Relaxed crystal structures

TaRu2Be (Fm-3m), relaxed in r2SCAN:
{"group": "Fm-3m", "cell": {"a": 6.004}, "sites": [["Ta", "4a", 0, 0, 0], ["Be", "4b", 0.5, 0.5, 0.5], ["Ru", "8c", 0.25, 0.25, 0.25]]}

TaRu4Al3 (Im-3m), relaxed in r2SCAN:
{"group": "Im-3m", "cell": {"a": 6.058}, "sites": [["Ta", "2a", 0, 0, 0], ["Al", "6b", 0, 0.5, 0.5], ["Ru", "8c", 0.25, 0.25, 0.25]]}

TaOs4Al3 (Im-3m), relaxed in r2SCAN:
{"group": "Im-3m", "cell": {"a": 6.097}, "sites": [["Ta", "2a", 0, 0, 0], ["Al", "6b", 0, 0.5, 0.5], ["Os", "8c", 0.25, 0.25, 0.25]]}

TaRe2Si (Fm-3m), relaxed in r2SCAN:
{"group": "Fm-3m", "cell": {"a": 6.175}, "sites": [["Ta", "4a", 0, 0, 0], ["Si", "4b", 0.5, 0.5, 0.5], ["Re", "8c", 0.25, 0.25, 0.25]]}

Li2TaIr4Al (P4/mmm), relaxed in PBEsol:
{"group": "P4/mmm", "cell": {"a": 4.223, "c": 5.984}, "sites": [["Ta", "1a", 0, 0, 0], ["Li", "1c", 0.5, 0.5, 0], ["Li", "1b", 0, 0, 0.5], ["Al", "1d", 0.5, 0.5, 0.5], ["Ir", "4i", 0, 0.5, 0.2577]]}

Li2TaIr4Al (P4/mmm), relaxed in r2SCAN:
{"group": "P4/mmm", "cell": {"a": 4.238, "c": 6.005}, "sites": [["Ta", "1a", 0, 0, 0], ["Li", "1c", 0.5, 0.5, 0], ["Li", "1b", 0, 0, 0.5], ["Al", "1d", 0.5, 0.5, 0.5], ["Ir", "4i", 0, 0.5, 0.2578]]}

TaRu4Al3 (P4/mmm), relaxed in r2SCAN:
{"group": "P4/mmm", "cell": {"a": 4.285, "c": 6.051}, "sites": [["Ta", "1a", 0, 0, 0], ["Al", "1c", 0.5, 0.5, 0], ["Al", "1b", 0, 0, 0.5], ["Al", "1d", 0.5, 0.5, 0.5], ["Ru", "4i", 0, 0.5, 0.2559]]}

TaOs4Al3 (P4/mmm), relaxed in r2SCAN:
{"group": "P4/mmm", "cell": {"a": 4.312, "c": 6.087}, "sites": [["Ta", "1a", 0, 0, 0], ["Al", "1c", 0.5, 0.5, 0], ["Al", "1b", 0, 0, 0.5], ["Al", "1d", 0.5, 0.5, 0.5], ["Os", "4i", 0, 0.5, 0.2568]]}

TaReOsAl (F-43m), relaxed in r2SCAN:
{"group": "F-43m", "cell": {"a": 6.222}, "sites": [["Ta", "4a", 0, 0, 0], ["Al", "4b", 0.5, 0.5, 0.5], ["Re", "4c", 0.25, 0.25, 0.25], ["Os", "4d", 0.75, 0.75, 0.75]]}

TaRe2Al (Fm-3m), relaxed in r2SCAN:
{"group": "Fm-3m", "cell": {"a": 6.249}, "sites": [["Ta", "4a", 0, 0, 0], ["Re", "8c", 0.25, 0.25, 0.25], ["Al", "4b", 0.5, 0.5, 0.5]]}

MgTaOs2 (Fm-3m), relaxed in r2SCAN:
{"group": "Fm-3m", "cell": {"a": 6.255}, "sites": [["Ta", "4a", 0, 0, 0], ["Mg", "4b", 0.5, 0.5, 0.5], ["Os", "8c", 0.25, 0.25, 0.25]]}

TaOs4Al3 (I4/mmm), relaxed in r2SCAN:
{"group": "I4/mmm", "cell": {"a": 4.318, "c": 12.139}, "sites": [["Ta", "2a", 0, 0, 0], ["Al", "2b", 0, 0, 0.5], ["Al", "4e", 0, 0, 0.2519], ["Os", "8g", 0, 0.5, 0.1287]]}

TaOs4Al3 (Pmma), relaxed in r2SCAN:
{"group": "Pmma", "cell": {"a": 4.36, "b": 4.359, "c": 12.076}, "sites": [["Os", "2e", 0.25, 0, 0.068], ["Os", "2f", 0.25, 0.5, 0.9245], ["Ta", "2f", 0.25, 0.5, 0.1946], ["Al", "2e", 0.25, 0, 0.8004], ["Os", "2e", 0.25, 0, 0.3292], ["Os", "2f", 0.25, 0.5, 0.6692], ["Al", "2f", 0.25, 0.5, 0.438], ["Al", "2e", 0.25, 0, 0.564]]}
